Relaxed crystal structures

BiMoO4 (P21/c), relaxed in r2SCAN+rVV10:
{"group": "P2_1/n", "cell": {"a": 5.664, "b": 11.635, "c": 4.922, "beta": 93.16}, "sites": [["Bi", "4e", 0.2406, 0.5134, 0.7743], ["Mo", "4e", 0.3497, 0.2591, 0.266], ["O", "4e", 0.1347, 0.3094, 0.4785], ["O", "4e", 0.1431, 0.1949, 0.9738], ["O", "4e", 0.4207, 0.4, 0.0701], ["O", "4e", 0.4079, 0.0994, 0.3964]]}

Mg4Sb2O9 (P-3c1), relaxed in r2SCAN+rVV10:
{"group": "P-3c1", "cell": {"a": 5.157, "c": 13.917}, "sites": [["Sb", "4c", 0, 0, 0.1439], ["Mg", "4d", "1/3", "2/3", 0.0174], ["Mg", "4d", "1/3", "2/3", 0.3129], ["O", "6f", 0.2868, 0, 0.25], ["O", "12g", 0.0285, 0.3531, 0.9145]]}
